Relaxed crystal structures

CsFe2O4 (I-4), relaxed in r2SCAN+U:
{"group": "I-4", "cell": {"a": 5.927, "c": 7.653}, "sites": [["Fe", "2a", 0, 0, 0], ["Fe", "2c", 0, 0.5, 0.25], ["Cs", "2b", 0, 0, 0.5], ["O", "8g", 0.0745, 0.2488, 0.1378]]}
